Relaxed point defects in TaNbC2 (R-3m)

Each is one defect in a periodic cell, named by the atoms that it adds and removes. Nearby atoms may have rearranged, and its site needn't be the most stable one. Unless it was free, the lattice is the bulk crystal's, which may come from another functional.

Ag in place of one Ta atom (AgC30Nb15Ta14), relaxed in r2SCAN:
60
Lattice="-4.743 -8.215 0 4.743 -6.3895 -5.167 7.9049 0.9128 5.167" pbc="T T T"
Ta 1.569 -11.873 -5.163
C 3.171 -10.955 -3.889
C 1.673 -13.636 -3.83
C 4.734 -8.312 -3.821
C 3.088 -5.431 -3.813
Nb -1.511 -10.064 -2.635
Nb 1.604 -10.04 -2.57
Nb 0.004 -7.3 -2.582
Nb 3.17 -7.295 -2.586
Nb 6.306 -7.292 -2.611
Nb 4.754 -4.583 -2.605
Nb 3.225 -12.751 -2.529
Nb 4.761 -10.103 -2.535
Nb 1.519 -4.536 -2.529
C -3.08 -9.169 -1.352
C 1.591 -11.87 -1.265
C 0.006 -9.124 -1.276
C 3.172 -9.127 -1.26
C 6.332 -9.122 -1.266
C -1.582 -6.384 -1.268
C 1.583 -6.384 -1.265
C 4.746 -6.387 -1.27
C 7.909 -6.391 -1.266
C 3.161 -3.652 -1.277
C -0.02 -3.634 -1.254
C 4.771 -11.88 -1.232
Ta 6.339 -10.989 -0.005
Ta 3.166 -10.946 0.024
Ag -4.738 -8.213 0.002
Ta -1.606 -8.221 -0.007
Ta 1.575 -8.209 -0.006
Ta 4.756 -8.223 -0.007
Ta 7.912 -8.209 -0.009
Ta 0.003 -5.478 0.013
Ta 3.158 -5.464 0.01
Ta 6.339 -5.478 0.009
Ta 9.519 -5.466 0.009
Ta -1.56 -2.727 -0.001
Ta 1.574 -2.698 0.007
Ta 4.746 -2.741 -0.021
C 3.142 -1.807 1.235
C 7.933 -10.053 1.257
C 4.752 -10.035 1.28
C 0.004 -7.297 1.27
C 3.167 -7.3 1.274
C 6.33 -7.303 1.268
C 9.495 -7.303 1.271
C 1.581 -4.565 1.268
C 4.741 -4.56 1.263
C 7.907 -4.563 1.279
C 6.322 -1.817 1.269
Nb 3.152 -3.585 2.538
Nb 4.688 -0.936 2.532
Nb 3.161 -9.103 2.608
Nb 1.606 -6.397 2.614
Nb 4.743 -6.391 2.588
Nb 6.309 -3.647 2.573
C 3.179 -5.375 3.824
C 6.24 -0.05 3.833
C 4.742 -2.732 3.892

Ag in place of one Nb atom (AgC30Nb14Ta15), relaxed in r2SCAN:
60
Lattice="-4.743 -8.215 0 4.743 -6.3895 -5.167 7.9049 0.9128 5.167" pbc="T T T"
Ta 3.179 -9.128 -5.15
C 1.583 -13.69 -3.895
C 3.17 -10.954 -3.892
C 4.75 -8.214 -3.889
Nb 3.174 -12.783 -2.578
Nb 1.579 -10.041 -2.599
Nb 4.754 -10.035 -2.564
Nb 3.159 -7.293 -2.586
Nb 6.339 -7.305 -2.589
Nb 1.588 -4.565 -2.574
Nb 4.737 -4.556 -2.575
C 1.582 -11.863 -1.274
C 4.744 -11.864 -1.257
C -0.02 -9.11 -1.3
C 3.162 -9.123 -1.272
C 6.332 -9.124 -1.263
C 1.584 -6.384 -1.27
C 4.749 -6.387 -1.269
C 7.911 -6.387 -1.268
C 0.009 -3.652 -1.259
C 3.163 -3.65 -1.271
C -3.169 -9.209 -1.205
C -1.503 -6.341 -1.211
Ta 3.152 -10.949 -0.014
Ta -4.733 -8.209 -0.003
Ta -1.596 -8.203 -0.019
Ta 1.536 -8.23 -0.038
Ta 4.742 -8.194 0.017
Ta 7.96 -8.237 -0.05
Ta 0.053 -5.457 0.041
Ta 3.185 -5.485 0.022
Ta 6.32 -5.477 0.006
Ta 9.49 -5.475 0.001
Ta 1.599 -2.791 0.041
Ta 4.733 -2.682 -0.039
Ta 6.277 -10.927 0.053
C 3.093 -7.345 1.214
C 6.394 -7.336 1.204
C 4.758 -4.479 1.208
C 4.723 -10.021 1.284
C 7.905 -10.039 1.266
C 0.006 -7.303 1.273
C 9.493 -7.3 1.26
C 1.61 -4.577 1.303
C 7.901 -4.561 1.272
C 11.069 -4.562 1.271
C 3.169 -1.822 1.274
C 6.324 -1.82 1.262
Nb 3.177 -9.128 2.583
Nb 6.321 -9.1 2.589
Nb 1.593 -6.371 2.595
Ag 4.748 -6.387 2.585
Nb 7.901 -6.402 2.575
Nb 3.173 -3.673 2.58
Nb 6.319 -3.645 2.588
Nb 4.746 -0.906 2.577
C 4.771 -2.754 3.886
C 6.336 0.002 3.898
C 3.101 -5.439 3.966
Ta 4.752 -4.581 5.152

Ag in place of one C atom (AgC29Nb15Ta15), relaxed in r2SCAN:
60
Lattice="-4.743 -8.215 0 4.743 -6.3895 -5.167 7.9049 0.9128 5.167" pbc="T T T"
Ta 4.759 -6.396 -5.112
C 1.586 -13.685 -3.899
C 3.159 -10.955 -3.906
C 4.734 -8.216 -3.899
Nb 0.013 -12.558 -2.736
Nb 2.962 -7.415 -2.725
Nb 6.512 -7.408 -2.74
Nb 3.128 -12.793 -2.588
Nb -1.572 -10.03 -2.559
Nb 1.591 -10.048 -2.58
Nb 4.748 -10.003 -2.596
Nb -0.007 -7.306 -2.563
Nb 1.603 -4.581 -2.592
C 1.583 -11.871 -1.267
C 4.74 -11.868 -1.279
C -3.166 -9.118 -1.27
C 0.009 -9.125 -1.257
C 3.163 -9.126 -1.263
C 6.314 -9.124 -1.268
C -1.584 -6.391 -1.267
C 1.579 -6.39 -1.251
Ag 4.738 -6.389 -1.315
C 7.904 -6.384 -1.28
C -0.003 -3.653 -1.261
C 3.166 -3.659 -1.262
Ta 6.326 -10.974 -0.032
Ta 3.15 -10.949 -0.002
Ta -1.582 -8.201 -0.017
Ta 1.609 -8.205 0.009
Ta 7.884 -8.201 0.005
Ta -0.017 -5.489 0.022
Ta 9.502 -5.472 -0.026
Ta 4.743 -2.766 0.014
Ta 1.567 -2.733 -0.017
Ta 6.511 -5.377 0.149
Ta 4.738 -8.415 0.169
Ta 2.986 -5.377 0.171
C 7.906 -9.982 1.219
C 9.433 -7.334 1.218
C 3.222 -1.851 1.217
C 4.743 -10.107 1.316
C -0.001 -7.302 1.27
C 3.161 -7.306 1.272
C 6.313 -7.296 1.275
C 4.751 -4.569 1.273
C 11.075 -4.567 1.267
C 1.512 -4.533 1.318
C 7.964 -4.531 1.315
C 6.327 -1.823 1.277
Nb 4.721 -6.385 2.542
Nb 3.155 -9.113 2.605
Nb 1.589 -6.409 2.596
Nb 6.33 -3.654 2.592
Nb 3.172 -3.642 2.595
Nb 4.747 -0.901 2.562
C 3.168 -5.486 3.898
C 4.746 -2.737 3.886
C 6.329 -0.001 3.896
Ta 4.744 -4.573 5.143
Ta 6.319 -1.827 5.156
